Relaxed structures from a DFT study of NiAl (Pm-3m); in tension along [111]

They can include metastable forms, forms that only their symmetry keeps from distorting, and reference structures, such as a clean host or a free molecule. Many lattices were held, and may come from another functional.

The crystal (NiAl), relaxed in r2SCAN with its tensile strain held at 1% and its other strains free:
{"group": "R-3m", "cell": {"a": 4.037, "c": 5.004}, "sites": [["Al", "3b", 0, 0, 0.5], ["Ni", "3a", 0, 0, 0]]}

The crystal (NiAl), relaxed in r2SCAN with its tensile strain held at 2.5% and its other strains free:
{"group": "R-3m", "cell": {"a": 4.025, "c": 5.078}, "sites": [["Al", "3b", 0, 0, 0.5], ["Ni", "3a", 0, 0, 0]]}

The crystal (NiAl), relaxed in r2SCAN with its tensile strain held at 5% and its other strains free:
{"group": "R-3m", "cell": {"a": 4.005, "c": 5.202}, "sites": [["Al", "3b", 0, 0, 0.5], ["Ni", "3a", 0, 0, 0]]}

The crystal (NiAl), relaxed in r2SCAN with its tensile strain held at 7.5% and its other strains free:
{"group": "R-3m", "cell": {"a": 3.988, "c": 5.326}, "sites": [["Al", "3b", 0, 0, 0.5], ["Ni", "3a", 0, 0, 0]]}

The crystal (NiAl), relaxed in r2SCAN with its tensile strain held at 10% and its other strains free:
{"group": "R-3m", "cell": {"a": 3.967, "c": 5.45}, "sites": [["Al", "3b", 0, 0, 0.5], ["Ni", "3a", 0, 0, 0]]}

The crystal (NiAl), relaxed in r2SCAN with its tensile strain held at 12.5% and its other strains free:
{"group": "R-3m", "cell": {"a": 3.949, "c": 5.574}, "sites": [["Al", "3b", 0, 0, 0.5], ["Ni", "3a", 0, 0, 0]]}

The crystal (NiAl), relaxed in r2SCAN with its tensile strain held at 15% and its other strains free:
{"group": "R-3m", "cell": {"a": 3.928, "c": 5.698}, "sites": [["Al", "3b", 0, 0, 0.5], ["Ni", "3a", 0, 0, 0]]}

The crystal (NiAl), relaxed in r2SCAN with its tensile strain held at 17.5% and its other strains free:
{"group": "R-3m", "cell": {"a": 3.908, "c": 5.821}, "sites": [["Al", "3b", 0, 0, 0.5], ["Ni", "3a", 0, 0, 0]]}

The crystal (NiAl), relaxed in r2SCAN with its tensile strain held at 20% and its other strains free:
{"group": "R-3m", "cell": {"a": 3.889, "c": 5.945}, "sites": [["Al", "3b", 0, 0, 0.5], ["Ni", "3a", 0, 0, 0]]}

The crystal (NiAl), relaxed in r2SCAN with its tensile strain held at 22.5% and its other strains free:
{"group": "R-3m", "cell": {"a": 3.869, "c": 6.069}, "sites": [["Al", "3b", 0, 0, 0.5], ["Ni", "3a", 0, 0, 0]]}

The crystal (NiAl), relaxed in r2SCAN with its tensile strain held at 27.5% and its other strains free:
{"group": "R-3m", "cell": {"a": 3.835, "c": 6.317}, "sites": [["Al", "3b", 0, 0, 0.5], ["Ni", "3a", 0, 0, 0]]}

The crystal (NiAl), relaxed in r2SCAN with its tensile strain held at 30% and its other strains free:
{"group": "R-3m", "cell": {"a": 3.815, "c": 6.441}, "sites": [["Al", "3b", 0, 0, 0.5], ["Ni", "3a", 0, 0, 0]]}

The crystal (NiAl), relaxed in r2SCAN with its tensile strain held at 25% and its other strains free:
{"group": "R-3m", "cell": {"a": 3.852, "c": 6.193}, "sites": [["Al", "3b", 0, 0, 0.5], ["Ni", "3a", 0, 0, 0]]}

The crystal (NiAl), relaxed in PBEsol with its tensile strain held at 1% and its other strains free:
{"group": "R-3m", "cell": {"a": 4.042, "c": 5.011}, "sites": [["Al", "3b", 0, 0, 0.5], ["Ni", "3a", 0, 0, 0]]}

The crystal (NiAl), relaxed in PBEsol with its tensile strain held at 2.5% and its other strains free:
{"group": "R-3m", "cell": {"a": 4.029, "c": 5.085}, "sites": [["Al", "3b", 0, 0, 0.5], ["Ni", "3a", 0, 0, 0]]}

The crystal (NiAl), relaxed in PBEsol with its tensile strain held at 5% and its other strains free:
{"group": "R-3m", "cell": {"a": 4.009, "c": 5.209}, "sites": [["Al", "3b", 0, 0, 0.5], ["Ni", "3a", 0, 0, 0]]}

The crystal (NiAl), relaxed in PBEsol with its tensile strain held at 7.5% and its other strains free:
{"group": "R-3m", "cell": {"a": 3.989, "c": 5.333}, "sites": [["Al", "3b", 0, 0, 0.5], ["Ni", "3a", 0, 0, 0]]}

The crystal (NiAl), relaxed in PBEsol with its tensile strain held at 10% and its other strains free:
{"group": "R-3m", "cell": {"a": 3.969, "c": 5.457}, "sites": [["Al", "3b", 0, 0, 0.5], ["Ni", "3a", 0, 0, 0]]}

The crystal (NiAl), relaxed in PBEsol with its tensile strain held at 12.5% and its other strains free:
{"group": "R-3m", "cell": {"a": 3.949, "c": 5.581}, "sites": [["Al", "3b", 0, 0, 0.5], ["Ni", "3a", 0, 0, 0]]}

The crystal (NiAl), relaxed in PBEsol with its tensile strain held at 15% and its other strains free:
{"group": "R-3m", "cell": {"a": 3.927, "c": 5.705}, "sites": [["Al", "3b", 0, 0, 0.5], ["Ni", "3a", 0, 0, 0]]}

The crystal (NiAl), relaxed in PBEsol with its tensile strain held at 17.5% and its other strains free:
{"group": "R-3m", "cell": {"a": 3.906, "c": 5.829}, "sites": [["Al", "3b", 0, 0, 0.5], ["Ni", "3a", 0, 0, 0]]}

The crystal (NiAl), relaxed in PBEsol with its tensile strain held at 20% and its other strains free:
{"group": "R-3m", "cell": {"a": 3.887, "c": 5.953}, "sites": [["Al", "3b", 0, 0, 0.5], ["Ni", "3a", 0, 0, 0]]}

The crystal (NiAl), relaxed in PBEsol with its tensile strain held at 22.5% and its other strains free:
{"group": "R-3m", "cell": {"a": 3.868, "c": 6.077}, "sites": [["Al", "3b", 0, 0, 0.5], ["Ni", "3a", 0, 0, 0]]}

The crystal (NiAl), relaxed in PBEsol with its tensile strain held at 27.5% and its other strains free:
{"group": "R-3m", "cell": {"a": 3.83, "c": 6.325}, "sites": [["Al", "3b", 0, 0, 0.5], ["Ni", "3a", 0, 0, 0]]}

The crystal (NiAl), relaxed in PBEsol with its tensile strain held at 30% and its other strains free:
{"group": "R-3m", "cell": {"a": 3.811, "c": 6.449}, "sites": [["Al", "3b", 0, 0, 0.5], ["Ni", "3a", 0, 0, 0]]}

The crystal (NiAl), relaxed in PBEsol with its tensile strain held at 25% and its other strains free:
{"group": "R-3m", "cell": {"a": 3.849, "c": 6.201}, "sites": [["Al", "3b", 0, 0, 0.5], ["Ni", "3a", 0, 0, 0]]}

The crystal (NiAl), relaxed in RPBE with its tensile strain held at 1% and its other strains free:
{"group": "R-3m", "cell": {"a": 4.115, "c": 5.101}, "sites": [["Al", "3b", 0, 0, 0.5], ["Ni", "3a", 0, 0, 0]]}

The crystal (NiAl), relaxed in RPBE with its tensile strain held at 2.5% and its other strains free:
{"group": "R-3m", "cell": {"a": 4.103, "c": 5.177}, "sites": [["Al", "3b", 0, 0, 0.5], ["Ni", "3a", 0, 0, 0]]}

The crystal (NiAl), relaxed in RPBE with its tensile strain held at 5% and its other strains free:
{"group": "R-3m", "cell": {"a": 4.082, "c": 5.303}, "sites": [["Al", "3b", 0, 0, 0.5], ["Ni", "3a", 0, 0, 0]]}

The crystal (NiAl), relaxed in RPBE with its tensile strain held at 7.5% and its other strains free:
{"group": "R-3m", "cell": {"a": 4.063, "c": 5.429}, "sites": [["Al", "3b", 0, 0, 0.5], ["Ni", "3a", 0, 0, 0]]}

The crystal (NiAl), relaxed in RPBE with its tensile strain held at 10% and its other strains free:
{"group": "R-3m", "cell": {"a": 4.042, "c": 5.555}, "sites": [["Al", "3b", 0, 0, 0.5], ["Ni", "3a", 0, 0, 0]]}

The crystal (NiAl), relaxed in RPBE with its tensile strain held at 12.5% and its other strains free:
{"group": "R-3m", "cell": {"a": 4.022, "c": 5.682}, "sites": [["Al", "3b", 0, 0, 0.5], ["Ni", "3a", 0, 0, 0]]}

The crystal (NiAl), relaxed in RPBE with its tensile strain held at 15% and its other strains free:
{"group": "R-3m", "cell": {"a": 4.001, "c": 5.808}, "sites": [["Al", "3b", 0, 0, 0.5], ["Ni", "3a", 0, 0, 0]]}

The crystal (NiAl), relaxed in RPBE with its tensile strain held at 17.5% and its other strains free:
{"group": "R-3m", "cell": {"a": 3.98, "c": 5.934}, "sites": [["Al", "3b", 0, 0, 0.5], ["Ni", "3a", 0, 0, 0]]}

The crystal (NiAl), relaxed in RPBE with its tensile strain held at 20% and its other strains free:
{"group": "R-3m", "cell": {"a": 3.961, "c": 6.06}, "sites": [["Al", "3b", 0, 0, 0.5], ["Ni", "3a", 0, 0, 0]]}

The crystal (NiAl), relaxed in RPBE with its tensile strain held at 22.5% and its other strains free:
{"group": "R-3m", "cell": {"a": 3.94, "c": 6.187}, "sites": [["Al", "3b", 0, 0, 0.5], ["Ni", "3a", 0, 0, 0]]}

The crystal (NiAl), relaxed in RPBE with its tensile strain held at 27.5% and its other strains free:
{"group": "R-3m", "cell": {"a": 3.903, "c": 6.439}, "sites": [["Al", "3b", 0, 0, 0.5], ["Ni", "3a", 0, 0, 0]]}

The crystal (NiAl), relaxed in RPBE with its tensile strain held at 30% and its other strains free:
{"group": "R-3m", "cell": {"a": 3.885, "c": 6.565}, "sites": [["Al", "3b", 0, 0, 0.5], ["Ni", "3a", 0, 0, 0]]}

The crystal (NiAl), relaxed in RPBE with its tensile strain held at 25% and its other strains free:
{"group": "R-3m", "cell": {"a": 3.922, "c": 6.313}, "sites": [["Al", "3b", 0, 0, 0.5], ["Ni", "3a", 0, 0, 0]]}
